Relaxed structures from a DFT study of W((CH3)3CN)2(CH3NCH2)(N(CH3)2) adsorbed on Si-terminated tetragonal WSi2(112)

They can include metastable forms and reference structures, such as a clean host or a free molecule. Learned potentials proposed many of the starting structures, and made any amorphous part.

A slab (C12H29N4Si80W33), relaxed in rev-vdW-DF2 with the first 64 atoms held:
158
Lattice="12.8777 0 0 -0.055 12.8776 0 0 0 27.5" pbc="T T F"
Si 3.079 3.092 6
Si 9.518 3.092 6
Si 6.285 6.311 6
Si 12.723 6.311 6
Si 3.051 9.531 6
Si 9.49 9.531 6
Si 6.257 12.75 6
Si 12.696 12.75 6
Si 5.51 2.3 6.67
Si 11.949 2.3 6.67
Si 2.277 5.519 6.67
Si 8.715 5.519 6.67
Si 5.482 8.739 6.67
Si 11.921 8.739 6.67
Si 2.249 11.958 6.67
Si 8.688 11.958 6.67
W 1.479 1.485 7.322
W 7.918 1.485 7.322
W 4.685 4.705 7.322
W 11.123 4.705 7.322
W 1.451 7.924 7.322
W 7.89 7.924 7.322
W 4.657 11.144 7.322
W 11.096 11.144 7.322
Si 3.887 0.671 7.973
Si 10.326 0.671 7.973
Si 0.654 3.89 7.973
Si 7.093 3.89 7.973
Si 3.86 7.109 7.973
Si 10.299 7.109 7.973
Si 0.626 10.329 7.973
Si 7.065 10.329 7.973
Si 3.085 3.098 8.643
Si 9.524 3.098 8.643
Si 6.29 6.317 8.643
Si 12.729 6.317 8.643
Si 3.057 9.537 8.643
Si 9.496 9.537 8.643
Si 6.263 12.756 8.643
Si 12.702 12.756 8.643
W 5.493 2.283 9.294
W 11.932 2.283 9.294
W 2.26 5.503 9.294
W 8.699 5.503 9.294
W 5.465 8.722 9.294
W 11.904 8.722 9.294
W 2.232 11.941 9.294
W 8.671 11.941 9.294
Si 1.462 1.469 9.946
Si 7.901 1.469 9.946
Si 4.668 4.688 9.946
Si 11.107 4.688 9.946
Si 1.435 7.907 9.946
Si 7.874 7.907 9.946
Si 4.64 11.127 9.946
Si 11.079 11.127 9.946
Si 3.893 0.676 10.616
Si 10.332 0.676 10.616
Si 0.66 3.896 10.616
Si 7.099 3.896 10.616
Si 3.866 7.115 10.616
Si 10.304 7.115 10.616
Si 0.632 10.335 10.616
Si 7.071 10.335 10.616
W 3.072 3.083 11.262
W 9.516 3.087 11.272
W 12.723 6.309 11.261
W 3.045 9.516 11.255
W 9.496 9.53 11.258
W 12.696 12.742 11.288
W 6.245 12.752 11.259
W 6.277 6.34 11.364
Si 5.491 2.315 11.878
Si 11.935 2.285 11.872
Si 2.282 5.495 11.885
Si 8.7 5.522 11.897
Si 5.448 8.713 11.918
Si 11.925 8.723 11.882
Si 2.258 11.902 11.874
Si 8.688 11.96 11.875
Si 7.902 7.967 12.617
Si 4.629 11.172 12.637
Si 1.456 1.468 12.722
Si 7.883 1.461 12.736
Si 11.105 4.669 12.719
Si 1.447 7.94 12.713
Si 11.073 11.116 12.728
Si 4.616 4.655 12.83
W 0.662 3.894 13.149
W 7.089 10.391 13.146
W 3.931 0.697 13.185
W 10.356 0.695 13.192
W 7.125 3.94 13.194
W 10.315 7.145 13.179
W 0.68 10.343 13.214
W 3.834 7.107 13.346
Si 12.649 6.346 13.825
Si 9.516 3.031 13.884
Si 3.058 3.086 13.878
Si 9.413 9.521 13.865
Si 6.238 12.728 13.866
Si 12.647 12.73 13.909
Si 6.217 6.239 13.992
Si 5.194 9.184 14.339
Si 2.162 12.19 14.314
Si 5.672 2.25 14.385
Si 12.027 2.337 14.38
Si 9.004 5.348 14.39
Si 11.773 8.977 14.389
Si 8.679 12.042 14.39
Si 1.985 5.67 14.504
Si 2.807 9.375 14.506
H 7.721 7.859 15.412
C 6.758 7.342 15.544
N 5.696 8.313 15.913
W 3.704 7.119 16.018
H 4.471 4.217 16.109
H 1.428 3.184 16.235
H 12.425 4.883 16.215
N 2.193 5.838 16.233
N 2.881 8.844 16.282
H 6.879 6.601 16.35
H 7.069 9.822 16.505
H 0.315 9.658 16.733
H 1.903 11.525 16.678
H 6.107 4.382 16.785
C 6.203 9.273 16.917
C 5.034 4.566 16.987
C 12.812 5.36 17.128
H 12.591 6.436 17.079
H 3.612 11.308 17.141
C 1.69 3.585 17.223
N 4.783 5.972 17.244
H 5.417 10.003 17.157
C 1.442 5.101 17.302
H 2.735 3.332 17.44
C 2.576 11.057 17.415
C 2.35 9.541 17.496
C 0.846 9.269 17.613
H 0.646 8.192 17.683
H 6.522 8.761 17.835
H 4.751 3.947 17.863
H 1.054 3.079 17.965
H 12.264 4.931 17.982
H 6.537 6.253 18.418
H 2.352 11.516 18.39
C 5.437 6.387 18.47
H 0.44 9.762 18.511
C 1.852 5.579 18.699
H 5.226 7.432 18.713
H 3.051 7.941 18.816
C 3.072 9.035 18.751
H 4.118 9.37 18.769
H 2.933 5.482 18.857
H 1.554 6.621 18.869
H 5.082 5.768 19.319
H 1.338 4.962 19.452
H 2.576 9.434 19.649

A slab (C12H29N4Si80W33), relaxed in rev-vdW-DF2 with the first 64 atoms held:
158
Lattice="12.8777 0 0 -0.055 12.8776 0 0 0 27.5" pbc="T T F"
Si 3.079 3.092 6
Si 9.518 3.092 6
Si 6.285 6.311 6
Si 12.723 6.311 6
Si 3.051 9.531 6
Si 9.49 9.531 6
Si 6.257 12.75 6
Si 12.696 12.75 6
Si 5.51 2.3 6.67
Si 11.949 2.3 6.67
Si 2.277 5.519 6.67
Si 8.715 5.519 6.67
Si 5.482 8.739 6.67
Si 11.921 8.739 6.67
Si 2.249 11.958 6.67
Si 8.688 11.958 6.67
W 1.479 1.485 7.322
W 7.918 1.485 7.322
W 4.685 4.705 7.322
W 11.123 4.705 7.322
W 1.451 7.924 7.322
W 7.89 7.924 7.322
W 4.657 11.144 7.322
W 11.096 11.144 7.322
Si 3.887 0.671 7.973
Si 10.326 0.671 7.973
Si 0.654 3.89 7.973
Si 7.093 3.89 7.973
Si 3.86 7.109 7.973
Si 10.299 7.109 7.973
Si 0.626 10.329 7.973
Si 7.065 10.329 7.973
Si 3.085 3.098 8.643
Si 9.524 3.098 8.643
Si 6.29 6.317 8.643
Si 12.729 6.317 8.643
Si 3.057 9.537 8.643
Si 9.496 9.537 8.643
Si 6.263 12.756 8.643
Si 12.702 12.756 8.643
W 5.493 2.283 9.294
W 11.932 2.283 9.294
W 2.26 5.503 9.294
W 8.699 5.503 9.294
W 5.465 8.722 9.294
W 11.904 8.722 9.294
W 2.232 11.941 9.294
W 8.671 11.941 9.294
Si 1.462 1.469 9.946
Si 7.901 1.469 9.946
Si 4.668 4.688 9.946
Si 11.107 4.688 9.946
Si 1.435 7.907 9.946
Si 7.874 7.907 9.946
Si 4.64 11.127 9.946
Si 11.079 11.127 9.946
Si 3.893 0.676 10.616
Si 10.332 0.676 10.616
Si 0.66 3.896 10.616
Si 7.099 3.896 10.616
Si 3.866 7.115 10.616
Si 10.304 7.115 10.616
Si 0.632 10.335 10.616
Si 7.071 10.335 10.616
W 3.069 3.092 11.273
W 9.516 3.099 11.289
W 6.287 6.304 11.27
W 12.718 6.302 11.283
W 3.048 9.527 11.267
W 9.485 9.526 11.265
W 6.247 12.748 11.265
W 12.712 12.764 11.332
Si 5.5 2.298 11.886
Si 11.956 2.28 11.871
Si 2.287 5.501 11.857
Si 8.702 5.514 11.887
Si 5.483 8.736 11.878
Si 11.911 8.735 11.892
Si 8.68 11.94 11.878
Si 2.235 11.956 11.89
Si 1.494 1.498 12.65
Si 7.871 1.464 12.747
Si 11.083 4.708 12.705
Si 1.416 7.927 12.719
Si 7.864 7.905 12.738
Si 4.645 11.102 12.727
Si 11.044 11.114 12.745
Si 4.637 4.683 12.786
W 3.916 0.695 13.176
W 10.345 0.686 13.152
W 0.679 3.917 13.242
W 7.117 3.925 13.196
W 3.894 7.142 13.168
W 10.33 7.136 13.183
W 0.665 10.369 13.199
W 7.092 10.358 13.191
Si 3.024 3.068 13.887
Si 9.436 3.078 13.906
Si 6.249 6.299 13.884
Si 12.654 6.307 13.888
Si 3.052 9.455 13.883
Si 9.443 9.543 13.89
Si 6.209 12.761 13.879
Si 12.558 12.675 13.988
Si 11.74 2.577 14.341
Si 5.405 2.504 14.405
Si 8.661 5.697 14.407
Si 2.104 5.827 14.379
Si 5.568 8.748 14.388
Si 11.807 8.963 14.408
Si 2.554 11.777 14.363
Si 8.585 12.191 14.381
C 0.319 0.759 15.629
H 1.377 1.045 15.58
N 12.343 1.945 15.971
H 3.859 4.382 16.246
N 2.082 5.565 16.232
W 0.653 3.807 16.339
H 0.206 0.007 16.428
H 4.117 6.134 16.489
H 0.656 7.12 16.507
H 10.816 0.609 16.581
C 3.456 5.282 16.726
H 2.361 7.619 16.721
H 10.731 6.88 16.815
C 11.282 1.549 16.922
H 10.51 2.324 16.949
C 1.629 6.811 16.904
H 3.665 1.179 17.131
H 9.546 4.544 17.09
N 12.192 4.681 17.11
N 1.696 2.961 17.501
H 4.406 2.68 17.739
H 3.42 5.134 17.813
C 11.112 6.745 17.838
H 11.707 1.413 17.928
C 3.785 1.818 18.019
H 1.55 6.635 17.988
H 12.036 7.323 17.954
H 1.494 0.326 18.14
C 9.959 4.554 18.11
C 11.335 5.248 18.135
C 2.411 2.27 18.548
H 10.024 3.525 18.488
H 10.369 7.149 18.542
H 4.321 1.246 18.791
H 9.263 5.109 18.756
C 1.603 1.029 18.976
H 0.605 1.32 19.332
H 3.175 4.076 19.528
C 11.978 5.064 19.517
H 0.078 5.565 19.563
H 12.127 3.994 19.729
H 2.128 0.513 19.794
C 2.58 3.186 19.774
H 1.6 3.515 20.147
H 11.332 5.489 20.3
H 3.098 2.644 20.579

A slab (C12H29N4Si80W33), relaxed in rev-vdW-DF2 with the first 64 atoms held:
158
Lattice="12.8777 0 0 -0.055 12.8776 0 0 0 27.5" pbc="T T F"
Si 3.079 3.092 6
Si 9.518 3.092 6
Si 6.285 6.311 6
Si 12.723 6.311 6
Si 3.051 9.531 6
Si 9.49 9.531 6
Si 6.257 12.75 6
Si 12.696 12.75 6
Si 5.51 2.3 6.67
Si 11.949 2.3 6.67
Si 2.277 5.519 6.67
Si 8.715 5.519 6.67
Si 5.482 8.739 6.67
Si 11.921 8.739 6.67
Si 2.249 11.958 6.67
Si 8.688 11.958 6.67
W 1.479 1.485 7.322
W 7.918 1.485 7.322
W 4.685 4.705 7.322
W 11.123 4.705 7.322
W 1.451 7.924 7.322
W 7.89 7.924 7.322
W 4.657 11.144 7.322
W 11.096 11.144 7.322
Si 3.887 0.671 7.973
Si 10.326 0.671 7.973
Si 0.654 3.89 7.973
Si 7.093 3.89 7.973
Si 3.86 7.109 7.973
Si 10.299 7.109 7.973
Si 0.626 10.329 7.973
Si 7.065 10.329 7.973
Si 3.085 3.098 8.643
Si 9.524 3.098 8.643
Si 6.29 6.317 8.643
Si 12.729 6.317 8.643
Si 3.057 9.537 8.643
Si 9.496 9.537 8.643
Si 6.263 12.756 8.643
Si 12.702 12.756 8.643
W 5.493 2.283 9.294
W 11.932 2.283 9.294
W 2.26 5.503 9.294
W 8.699 5.503 9.294
W 5.465 8.722 9.294
W 11.904 8.722 9.294
W 2.232 11.941 9.294
W 8.671 11.941 9.294
Si 1.462 1.469 9.946
Si 7.901 1.469 9.946
Si 4.668 4.688 9.946
Si 11.107 4.688 9.946
Si 1.435 7.907 9.946
Si 7.874 7.907 9.946
Si 4.64 11.127 9.946
Si 11.079 11.127 9.946
Si 3.893 0.676 10.616
Si 10.332 0.676 10.616
Si 0.66 3.896 10.616
Si 7.099 3.896 10.616
Si 3.866 7.115 10.616
Si 10.304 7.115 10.616
Si 0.632 10.335 10.616
Si 7.071 10.335 10.616
W 3.074 3.087 11.263
W 9.519 3.084 11.268
W 12.718 6.307 11.257
W 3.05 9.525 11.305
W 9.493 9.528 11.255
W 12.693 12.749 11.274
W 6.247 12.75 11.259
W 6.287 6.333 11.359
Si 5.494 2.307 11.881
Si 11.941 2.287 11.873
Si 2.283 5.504 11.878
Si 8.7 5.519 11.895
Si 5.483 8.716 11.893
Si 11.917 8.73 11.881
Si 2.241 11.946 11.88
Si 8.69 11.961 11.874
Si 7.913 7.957 12.633
Si 1.458 1.472 12.737
Si 7.881 1.455 12.744
Si 11.109 4.662 12.719
Si 11.063 11.111 12.744
Si 4.635 11.162 12.69
Si 4.627 4.652 12.793
Si 1.414 7.898 12.76
W 3.922 0.693 13.183
W 10.357 0.696 13.191
W 0.669 3.91 13.162
W 7.127 3.929 13.19
W 10.328 7.138 13.176
W 0.65 10.36 13.184
W 7.097 10.382 13.157
W 3.855 7.121 13.29
Si 12.677 6.322 13.83
Si 9.513 3.018 13.878
Si 3.064 3.09 13.884
Si 2.983 9.523 13.931
Si 9.445 9.515 13.864
Si 6.243 12.731 13.874
Si 12.661 12.738 13.889
Si 6.175 6.202 14.002
Si 5.638 2.268 14.391
Si 12.045 2.325 14.383
Si 9.026 5.332 14.374
Si 11.851 8.896 14.404
Si 5.323 9.064 14.372
Si 8.712 12.008 14.388
Si 2.173 12.151 14.374
Si 2.112 5.677 14.502
H 7.77 7.715 15.416
C 6.8 7.218 15.57
N 5.774 8.216 15.953
H 4.7 4.364 16.165
H 12.393 5.027 16.155
N 2.234 5.839 16.242
H 1.334 3.245 16.305
W 3.772 7.105 16.274
H 6.921 6.484 16.385
H 3.339 11.004 16.542
H 7.237 9.595 16.637
H 0.966 9.75 16.557
H 6.246 4.503 17.031
H 12.615 6.602 16.973
C 6.317 9.104 17.002
C 5.152 4.633 17.133
C 12.776 5.516 17.062
C 1.594 3.675 17.281
C 1.383 5.198 17.3
N 3.23 8.455 17.26
H 5.581 9.874 17.253
H 2.638 3.419 17.509
N 4.805 5.995 17.515
C 1.102 9.551 17.629
C 3.229 10.892 17.631
H 4.794 3.918 17.899
H 12.178 5.146 17.91
H 6.561 8.526 17.905
H 0.629 8.586 17.86
H 0.947 3.205 18.039
C 2.595 9.535 17.992
H 2.584 11.707 17.992
H 4.216 11.013 18.098
H 0.587 10.34 18.199
C 1.756 5.72 18.69
H 1.611 6.805 18.749
C 5.3 6.333 18.837
H 2.798 5.49 18.944
H 6.406 6.292 18.868
H 4.968 7.332 19.134
H 1.106 5.244 19.439
C 2.782 9.297 19.503
H 4.931 5.6 19.581
H 2.315 8.36 19.832
H 3.851 9.268 19.761
H 2.321 10.127 20.059

A slab (C12H29N4Si80W33), relaxed in rev-vdW-DF2 with the first 64 atoms held:
158
Lattice="12.8777 0 0 -0.055 12.8776 0 0 0 27.5" pbc="T T F"
Si 3.079 3.092 6
Si 9.518 3.092 6
Si 6.285 6.311 6
Si 12.723 6.311 6
Si 3.051 9.531 6
Si 9.49 9.531 6
Si 6.257 12.75 6
Si 12.696 12.75 6
Si 5.51 2.3 6.67
Si 11.949 2.3 6.67
Si 2.277 5.519 6.67
Si 8.715 5.519 6.67
Si 5.482 8.739 6.67
Si 11.921 8.739 6.67
Si 2.249 11.958 6.67
Si 8.688 11.958 6.67
W 1.479 1.485 7.322
W 7.918 1.485 7.322
W 4.685 4.705 7.322
W 11.123 4.705 7.322
W 1.451 7.924 7.322
W 7.89 7.924 7.322
W 4.657 11.144 7.322
W 11.096 11.144 7.322
Si 3.887 0.671 7.973
Si 10.326 0.671 7.973
Si 0.654 3.89 7.973
Si 7.093 3.89 7.973
Si 3.86 7.109 7.973
Si 10.299 7.109 7.973
Si 0.626 10.329 7.973
Si 7.065 10.329 7.973
Si 3.085 3.098 8.643
Si 9.524 3.098 8.643
Si 6.29 6.317 8.643
Si 12.729 6.317 8.643
Si 3.057 9.537 8.643
Si 9.496 9.537 8.643
Si 6.263 12.756 8.643
Si 12.702 12.756 8.643
W 5.493 2.283 9.294
W 11.932 2.283 9.294
W 2.26 5.503 9.294
W 8.699 5.503 9.294
W 5.465 8.722 9.294
W 11.904 8.722 9.294
W 2.232 11.941 9.294
W 8.671 11.941 9.294
Si 1.462 1.469 9.946
Si 7.901 1.469 9.946
Si 4.668 4.688 9.946
Si 11.107 4.688 9.946
Si 1.435 7.907 9.946
Si 7.874 7.907 9.946
Si 4.64 11.127 9.946
Si 11.079 11.127 9.946
Si 3.893 0.676 10.616
Si 10.332 0.676 10.616
Si 0.66 3.896 10.616
Si 7.099 3.896 10.616
Si 3.866 7.115 10.616
Si 10.304 7.115 10.616
Si 0.632 10.335 10.616
Si 7.071 10.335 10.616
W 3.077 3.082 11.265
W 9.511 3.095 11.27
W 6.292 6.309 11.289
W 12.719 6.306 11.265
W 3.065 9.547 11.333
W 9.481 9.525 11.282
W 6.257 12.74 11.273
W 12.692 12.747 11.267
Si 5.507 2.291 11.887
Si 11.945 2.301 11.877
Si 2.258 5.511 11.878
Si 8.71 5.506 11.888
Si 5.463 8.746 11.871
Si 11.917 8.729 11.893
Si 2.247 11.944 11.89
Si 8.67 11.969 11.856
Si 1.438 1.473 12.727
Si 4.664 4.658 12.747
Si 11.104 4.678 12.739
Si 1.423 7.873 12.746
Si 7.895 7.883 12.704
Si 11.099 11.108 12.72
Si 4.67 11.158 12.651
Si 7.897 1.438 12.786
W 3.912 0.7 13.176
W 10.358 0.706 13.167
W 0.683 3.916 13.191
W 7.127 3.914 13.196
W 3.875 7.128 13.152
W 10.324 7.14 13.183
W 0.667 10.367 13.2
W 7.093 10.353 13.241
Si 3.09 3.044 13.879
Si 9.505 3.059 13.884
Si 6.271 6.23 13.906
Si 12.736 6.265 13.89
Si 9.487 9.462 13.887
Si 6.234 12.696 13.887
Si 12.62 12.751 13.883
Si 2.979 9.393 13.991
Si 5.762 8.532 14.341
Si 5.711 2.197 14.408
Si 11.955 2.388 14.388
Si 2.509 5.418 14.38
Si 8.886 5.47 14.411
Si 12.143 8.627 14.409
Si 8.993 11.79 14.376
Si 2.067 12.262 14.363
C 3.94 9.978 15.634
H 4.223 11.037 15.584
N 5.131 9.129 15.972
N 8.737 11.765 16.23
H 7.586 0.651 16.27
W 6.99 10.326 16.341
H 3.189 9.862 16.433
H 9.34 0.931 16.472
H 10.304 10.35 16.497
H 3.806 7.59 16.577
C 8.503 0.259 16.728
H 10.793 12.059 16.701
H 10.056 7.499 16.834
H 5.523 7.295 16.945
C 4.742 8.062 16.92
C 9.991 11.322 16.893
H 4.198 0.24 17.132
N 7.875 8.995 17.111
H 7.724 6.346 17.172
N 6.139 11.355 17.51
H 5.659 1.139 17.606
H 8.381 0.221 17.819
C 9.937 7.915 17.845
H 4.602 8.48 17.927
H 10.525 8.838 17.92
C 4.87 0.466 17.974
H 9.825 11.246 17.979
C 7.737 6.795 18.178
C 8.447 8.162 18.154
H 3.578 10.905 18.273
H 6.709 6.885 18.551
H 10.345 7.194 18.57
C 5.42 12.052 18.551
H 4.296 1 18.747
H 8.284 6.117 18.849
C 4.29 11.143 19.073
H 7.195 0.213 19.427
C 8.284 8.848 19.519
H 8.799 9.82 19.531
H 4.703 10.206 19.475
H 7.219 9.019 19.736
C 6.36 12.379 19.726
H 3.746 11.658 19.878
H 6.841 11.465 20.102
H 8.709 8.22 20.317
H 5.785 12.835 20.546
